Relaxed structures from a DFT study of an O vacancy near the interface of amorphous Al2O3 on bixbyite In2O3(001)

They can include metastable forms and reference structures, such as a clean host or a free molecule. Learned potentials proposed many of the starting structures, and made any amorphous part.

A reaction's end (Al44In48O137), relaxed in HSE06:
229
Lattice="10.1571 0 0 0 10.1571 0 0 0 26.5713" pbc="T T T"
O 6.684 4.129 0.074
O 3.666 9.665 0.29
In 0.128 4.942 0.98
In 2.522 7.956 0.992
In 2.834 2.953 1.137
In 5.294 5.512 1.129
In 0.193 0.034 1.204
In 5.221 0.607 1.212
In 7.861 2.735 1.169
In 7.626 7.809 1.159
O 1.157 6.473 2.102
O 6.249 9.152 2.114
O 4.213 4.146 2.228
O 3.938 6.892 2.224
O 9.155 1.422 2.323
O 3.587 1.442 2.497
O 8.758 4.244 2.467
O 6.727 6.401 2.482
O 9.047 8.814 2.472
O 1.655 9.23 2.494
O 6.394 1.797 2.61
O 1.384 3.724 2.558
In 2.623 5.341 3.295
In 7.733 0.223 3.387
In 0.418 7.828 3.639
In 5.46 7.82 3.625
In 9.973 2.821 3.708
In 4.868 2.756 3.756
In 2.625 0.247 4.003
In 7.744 5.295 4.021
O 3.962 8.786 4.742
O 1.31 1.806 4.832
O 6.406 3.747 4.825
O 9.055 6.881 4.792
O 3.611 4.213 4.892
O 1.68 6.436 4.859
O 6.724 9.244 4.856
O 8.687 1.338 4.958
O 6.273 6.503 5.205
O 1.213 9.197 5.229
O 4.056 1.4 5.259
O 9.164 4.121 5.261
In 0.104 0.569 6.233
In 2.65 2.78 6.231
In 7.739 2.764 6.246
In 5.187 4.968 6.229
In 0.117 5.663 6.221
In 7.706 7.839 6.205
In 2.628 7.851 6.206
In 5.184 10.026 6.208
O 6.289 1.419 7.191
O 1.231 4.12 7.21
O 4.055 6.502 7.192
O 9.135 9.178 7.183
O 3.608 9.264 7.542
O 1.686 1.351 7.583
O 6.759 4.189 7.563
O 8.691 6.423 7.553
O 1.298 6.88 7.637
O 6.369 8.807 7.622
O 9.079 1.795 7.68
O 3.995 3.73 7.666
In 7.718 0.223 8.403
In 2.646 5.307 8.431
In 4.83 7.845 8.748
In 0.471 2.764 8.773
In 5.539 2.762 8.778
In 9.911 7.845 8.757
In 2.644 0.22 9.104
In 7.744 5.299 9.097
O 6.382 6.873 9.841
O 6.763 1.341 9.94
O 3.99 1.782 9.933
O 9.094 3.727 9.891
O 1.299 8.808 9.885
O 8.689 9.263 9.937
O 1.686 4.184 9.989
O 3.607 6.437 9.963
O 6.348 4.116 10.308
O 9.17 6.485 10.332
O 4.055 9.203 10.311
O 1.227 1.415 10.357
In 5.175 0.574 11.314
In 2.655 2.732 11.347
In 7.768 2.76 11.284
In 0.121 4.934 11.317
In 5.226 5.655 11.282
In 7.696 7.834 11.279
In 2.658 7.868 11.302
In 0.09 10.045 11.296
O 4.113 4.085 12.172
O 6.263 9.181 12.226
O 9.159 1.414 12.387
O 1.221 6.47 12.371
O 6.404 1.85 12.618
O 6.782 6.403 12.619
O 9.067 8.809 12.632
O 1.654 9.239 12.643
O 8.752 4.158 12.665
O 4.006 6.913 12.69
O 3.595 1.352 12.848
O 1.348 3.694 12.766
In 7.651 0.16 13.427
In 2.727 5.306 13.409
In 4.915 2.771 13.832
In 0.363 7.799 13.789
In 9.992 2.761 13.934
In 5.499 7.762 13.935
In 7.871 5.331 14.173
In 2.525 0.101 14.275
O 3.865 4.286 14.826
O 8.927 6.988 14.887
O 6.972 8.958 14.867
O 4.143 9.103 14.971
O 1.054 1.457 15.123
O 6.728 3.59 15.067
O 8.668 1.121 15.197
O 5.794 1.284 15.171
O 6.119 6.152 15.283
O 2.161 6.277 15.281
O 9.36 4.154 15.395
O 1.07 8.963 15.397
Al 7.255 2.022 15.771
Al 7.981 8.07 15.938
Al 4.758 0.199 16.054
Al 10.127 0.183 16.106
O 3.334 1.202 16.321
Al 6.025 4.716 16.261
Al 3.103 4.923 16.307
O 1.64 3.884 16.481
Al 1.728 7.246 16.713
Al 1.894 2.1 16.784
Al 0.074 4.738 16.8
O 9.118 9.046 16.919
O 4.646 4.062 17.171
O 0.171 6.471 17.26
O 7.484 4.837 17.398
O 7.043 7.59 17.357
O 7.316 2.081 17.529
O 5.64 9.944 17.493
O 0.606 1.077 17.575
O 3.037 6.166 17.626
O 1.445 8.51 17.97
Al 9.838 8.098 18.325
O 9.811 3.932 18.442
Al 7.453 6.27 18.402
Al 8.032 3.44 18.452
Al 5.864 8.406 18.452
O 2.41 2.788 18.568
Al 4.145 3.174 18.61
Al 6.521 0.84 18.678
O 4.195 8.147 18.931
O 5.924 6.416 19.233
Al 0.751 0.681 19.317
O 4.981 1.745 19.336
Al 3.826 6.335 19.309
Al 2.586 8.684 19.283
O 8.766 6.924 19.424
O 6.821 9.394 19.55
Al 1.126 3.546 19.564
O 9.748 9.477 19.617
O 6.904 3.881 19.713
O 2.44 0.204 19.771
O 4.191 4.49 19.765
O 7.723 1.43 19.949
O 2.19 7.144 20.053
O 0.312 2.142 20.295
Al 5.876 5.202 20.615
Al 8.222 9.838 20.624
Al 4.01 0.93 20.746
O 1.865 4.609 20.837
Al 6.607 2.53 20.92
O 4.389 6.256 21.221
Al 8.502 6.757 21.232
Al 1.548 6.292 21.429
O 3.144 2.278 21.587
Al 3.625 4.04 21.615
O 5.668 1.161 21.679
O 7.237 5.673 21.698
O 3.848 9.382 21.673
Al 9.453 2.218 21.791
O 5.48 3.851 21.815
O 7.893 8.356 21.767
O 9.996 6.04 21.902
O 9.113 0.49 22.027
O 7.919 2.998 22.053
Al 4.071 7.652 22.192
O 1.468 0.699 22.741
O 2.377 7.315 22.661
O 0.372 3.181 22.89
Al 6.978 4.215 23.063
Al 2.942 9.969 23.058
Al 2.047 2.453 23.158
Al 7.015 8.268 23.342
Al 5.777 1.149 23.427
O 2.96 4.042 23.395
Al 10.015 4.876 23.373
Al 10.137 10.093 23.363
O 5.305 7.708 23.469
O 4.115 0.862 23.907
O 0.119 8.452 23.9
O 6.88 9.968 23.998
O 6.222 2.681 24.141
O 8.466 4.659 24.111
O 6.116 5.276 24.218
O 1.035 5.734 24.331
O 7.99 7.28 24.391
Al 1.773 7.604 24.438
O 2.572 9.245 24.557
O 9.411 0.923 24.698
Al 4.997 6.468 24.867
O 1.92 1.861 25
Al 2.617 4.975 25.009
O 3.261 6.708 25.08
Al 7.544 5.707 25.308
Al 7.891 0.268 25.408
Al 9.476 7.727 25.404
Al 3.252 0.587 25.492
Al 5.438 3.343 25.575
Al 0.322 1.902 25.754
O 4.295 4.681 25.803
O 0.998 7.758 26.135
O 4.309 2.035 26.339
O 6.111 6.837 26.256
O 8.576 9.046 26.276
O 9.572 3.138 26.54
O 1.845 4.308 26.477
O 8.836 6.298 26.535
O 6.977 1.156 26.561
